Computed properties of AgPdH3 (P63/mmc)

This crystal was modelled from KPdH3 (P63/mmc; itself a constructed crystal) by replacing K by Ag.

How was it computed?
The geometry is from PBEsol (our DFT code, 420 eV cutoff) under symmetry constraints. Values from the hybrid HSE06 (our DFT code) and the machine-learned potential MACE-MPA-0 follow a separate relaxation.

Computing times, on virtual CPUs of a shared AMD EPYC server
Method | k-points | One run
PBEsol (our DFT code) | 6×6×6 | 14 s on 1 CPU
MGGAC (VASP) | 6×6×6 | not given
r2SCAN (VASP) | 6×6×6 | not given
HSE06 (our DFT code) | 6×6×6 | 55 s on 2 CPUs
RPA@r2SCAN (VASP) | n/a | not given
MACE-MPA-0 | n/a | under 1 s on 1 CPU
One run is the wall time to compute the 10-atom cell from scratch, at fixed geometry with those k-points, plus any analysis of its bands, orbitals and charges, which differs between methods. The RPA's time for a cell covers about twenty starts of its program, on the primitive cell and several k-meshes, which count as one run.

The cell's proportions changed by 26% as it relaxed. A machine-learned potential finds that this structure, once disturbed, distorts and gains at least 26 meV per atom. PBEsol: This metal's shear constants change too much with the k-mesh or smearing to give. HSE06 tends to make a metal's bands too wide and its moments too large, so a GGA is often nearer to measurement. The density of states is a broadened average over interpolated bands, and can be 20% or more from the value at the Fermi level itself.

Where are the atoms?
{"space_group": "P63/mmc (No. 194)", "abc_angstrom": [4.533, 4.533, 5.26], "angles": [90, 90, 120], "sites": [["H", "6h", 0.3158, 0.1579, 0.25], ["Ag", "2c", 0.3333, 0.6667, 0.25], ["Pd", "2a", 0, 0, 0]]}

What is known of its stability?
At 0 K, PBEsol finds it unstable, with imaginary vibration at the zone centre (down to 491i cm⁻¹). In PBEsol it is unstable against its elements. The RPA's numerical error is about 5 meV per atom in a crystal with a clear gap and 15 in one without, or at times three times that, so it doesn't resolve smaller differences. In RPA@r2SCAN (VASP), at the PBEsol geometry and so with some strain energy, this crystal's formation energy from the elements is 0.279 eV/atom.

What does the calculation predict?
Property | Method and value
Formation energy (eV/atom) | PBEsol gives 0.104, HSE06 gives 0.125, MACE-MPA-0 gives 0.102
Volume per atom (Å³) | PBEsol gives 9.36, HSE06 gives 9.95, MACE-MPA-0 gives 9.89
Bulk modulus (GPa) | PBEsol gives 87, HSE06 gives 69
Density of states at E_F (states/eV per atom) | PBEsol gives 0.14, HSE06 gives 0.11
Highest phonon at Γ (cm⁻¹) | PBEsol gives 1402, HSE06 gives 1440, MACE-MPA-0 gives 1380

It has no band gap in PBEsol. It has none in HSE06 either. Local-orbital LDA in the program SIESTA disagrees on the formation energy, giving −0.020 eV/atom.